Relaxed structures: Pnma CaSnO3(100) on Pnma GdScO3(100)

1 cell of CaSnO3(100) on 1 of GdScO3(100), with [001] along [001]; the film is strained by +0.3% and −1.1% in the plane and +0.4% along its normal. The learned potential PET-MAD placed the film on the substrate, for up to three pairs of terminations. DFT then relaxed up to 6 Å on each side of the interface, with the rest of the substrate held and the rest of the film rigid, and the same atoms of each slab alone.

The interface (14 Ca, 14 Gd, 84 O, 14 Sc and 14 Sn atoms), relaxed in r2SCAN+rVV10:
140
Lattice="5.4513 0 0 0 7.9097 0 0 0 51.84" pbc="T T F"
O 3.458 0.139 6.533
O 3.458 3.818 6.532
O 0.577 1.98 6.978
Gd 2.818 5.934 7.212
Sc 5.276 0.117 7.385
Sc 5.275 3.841 7.384
Gd 2.663 1.981 7.526
O 4.933 5.934 7.55
O 1.576 4.501 8.475
O 1.577 7.364 8.475
O 4.427 0.512 9.128
O 4.426 3.441 9.127
O 2.001 1.978 9.801
Gd 0.15 5.933 9.802
Sc 2.69 0.018 10.153
Sc 2.69 3.937 10.154
O 3.405 5.933 10.395
Gd 5.339 1.978 10.544
O 1.065 4.496 11.306
O 1.067 7.369 11.307
O 3.767 0.512 11.898
O 3.767 3.443 11.898
O 0.68 1.977 12.711
Gd 2.626 5.932 12.653
Sc 0 0 13.011
Sc 0 3.955 13.011
O 4.771 5.932 13.31
Gd 2.825 1.977 13.369
O 1.685 4.467 14.124
O 1.685 7.398 14.124
O 4.41 0.512 14.768
O 4.41 3.443 14.768
Gd 0.1 5.932 15.523
O 2.046 1.977 15.582
Sc 2.726 0 15.881
Sc 2.726 3.955 15.881
Gd 5.352 1.977 16.239
O 3.406 5.932 16.18
O 1.041 4.467 16.994
O 1.041 7.398 16.994
O 3.767 0.512 17.638
O 3.767 3.443 17.638
Gd 2.626 5.932 18.393
O 0.68 1.977 18.452
Sc 0 0 18.751
Sc 0 3.955 18.751
Gd 2.825 1.977 19.109
O 4.771 5.932 19.051
O 1.685 4.467 19.865
O 1.685 7.398 19.865
O 4.412 0.512 20.492
O 4.412 3.442 20.492
O 2.059 1.977 21.329
Gd 0.113 5.932 21.267
Sc 2.735 0 21.602
Sc 2.735 3.955 21.602
O 3.405 5.932 21.898
Gd 5.351 1.977 21.979
O 1.076 4.467 22.743
O 1.076 7.397 22.743
O 3.801 0.512 23.328
O 3.801 3.442 23.328
Gd 2.642 5.932 24.101
O 0.654 1.977 24.201
Sc 5.442 3.969 24.483
Sc 5.442 7.895 24.483
O 4.8 5.932 24.711
Gd 2.829 1.977 24.785
O 1.726 4.398 25.584
O 1.726 7.466 25.584
O 4.329 0.497 26.166
O 4.329 3.458 26.166
Ca 0.085 5.932 26.964
O 2.127 1.977 27.072
Sn 2.736 3.965 27.332
Sn 2.737 7.899 27.332
Ca 5.351 1.977 27.625
O 3.322 5.932 27.572
O 1.055 4.388 28.435
O 1.055 7.476 28.435
O 3.782 0.434 29.042
O 3.782 3.521 29.042
O 0.571 1.977 29.936
Ca 2.652 5.932 29.859
Sn 0.004 0.001 30.154
Sn 0.004 3.954 30.155
O 4.897 5.932 30.383
Ca 2.812 1.977 30.49
O 1.66 4.383 31.299
O 1.66 7.48 31.298
O 4.388 0.429 31.861
O 4.388 3.526 31.863
Ca 0.087 5.932 32.685
O 2.168 1.977 32.786
Sn 2.73 0 33.004
Sn 2.729 3.954 33.005
O 3.29 5.932 33.223
Ca 5.371 1.977 33.324
O 1.071 4.383 34.147
O 1.07 7.481 34.147
O 3.795 0.427 34.715
O 3.796 3.527 34.715
Ca 2.646 5.932 35.538
O 0.565 1.977 35.639
Sn 0.004 0 35.857
Sn 0.004 3.954 35.858
O 4.894 5.932 36.076
Ca 2.813 1.977 36.177
O 1.662 4.383 37
O 1.662 7.48 37.001
O 4.388 0.429 37.567
O 4.388 3.526 37.568
Ca 0.087 5.932 38.391
O 2.168 1.977 38.492
Sn 2.73 0 38.709
Sn 2.729 3.954 38.711
O 3.29 5.932 38.929
Ca 5.371 1.977 39.03
O 1.071 4.383 39.853
O 1.07 7.481 39.852
O 3.823 0.432 40.412
O 3.823 3.523 40.412
Ca 2.675 5.932 41.181
O 0.551 1.977 41.418
Sn 0.007 3.974 41.583
Sn 0.007 7.889 41.582
O 4.901 5.932 41.836
Ca 2.836 1.976 41.872
O 1.768 4.335 42.548
O 1.768 7.527 42.548
O 4.444 0.391 43.357
O 4.444 3.564 43.357
O 2.479 1.976 44.288
Sn 2.691 4.042 44.311
Ca 0.124 5.932 44.324
Sn 2.691 7.82 44.311
Ca 0.215 1.978 44.732
O 3.377 5.931 44.69
O 1.045 4.094 45.359
O 1.046 7.77 45.359

The strained slab of Pnma CaSnO3(100) alone (14 Ca, 42 O and 14 Sn atoms), relaxed in r2SCAN+rVV10:
70
Lattice="5.4513 0 0 0 7.9097 0 0 0 33.6" pbc="T T F"
O 4.418 0.137 7.307
O 4.417 3.818 7.306
Ca 5.258 5.932 7.913
O 2.11 1.977 7.987
Ca 5.348 1.978 8.324
Sn 2.778 0.085 8.355
Sn 2.777 3.87 8.354
O 2.983 5.932 8.371
O 1.024 4.347 9.306
O 1.025 7.516 9.306
O 3.693 0.375 10.118
O 3.694 3.578 10.117
O 0.562 1.977 10.821
Ca 2.623 5.932 10.786
Sn 0.005 0.02 11.077
Sn 0.005 3.934 11.078
O 4.916 5.932 11.244
Ca 2.792 1.977 11.485
O 1.64 4.386 12.248
O 1.64 7.477 12.249
O 4.393 0.429 12.808
O 4.393 3.525 12.809
Ca 0.092 5.932 13.632
O 2.172 1.977 13.732
Sn 2.734 -0.001 13.95
Sn 2.733 3.954 13.951
O 3.295 5.932 14.169
Ca 5.375 1.977 14.271
O 1.075 4.383 15.094
O 1.074 7.481 15.093
O 3.799 0.427 15.662
O 3.8 3.527 15.661
Ca 2.65 5.932 16.484
O 0.569 1.977 16.585
Sn 0.008 -0.001 16.803
Sn 0.008 3.954 16.805
O 4.898 5.931 17.023
Ca 2.817 1.977 17.123
O 1.667 4.383 17.946
O 1.667 7.48 17.947
O 4.393 0.429 18.513
O 4.393 3.525 18.515
Ca 0.092 5.932 19.337
O 2.172 1.977 19.438
Sn 2.734 -0.001 19.656
Sn 2.733 3.954 19.657
O 3.295 5.932 19.875
Ca 5.375 1.977 19.976
O 1.075 4.383 20.799
O 1.074 7.481 20.799
O 3.827 0.432 21.358
O 3.827 3.523 21.359
Ca 2.679 5.932 22.127
O 0.555 1.976 22.364
Sn 0.012 3.974 22.53
Sn 0.012 7.888 22.529
Ca 2.841 1.976 22.819
O 4.905 5.932 22.782
O 1.772 4.335 23.494
O 1.772 7.527 23.495
O 4.448 0.39 24.303
O 4.449 3.564 24.303
O 2.483 1.976 25.234
Sn 2.695 4.042 25.257
Ca 0.128 5.932 25.27
Sn 2.695 7.82 25.258
O 3.381 5.931 25.637
Ca 0.219 1.977 25.678
O 1.05 4.093 26.306
O 1.05 7.769 26.306
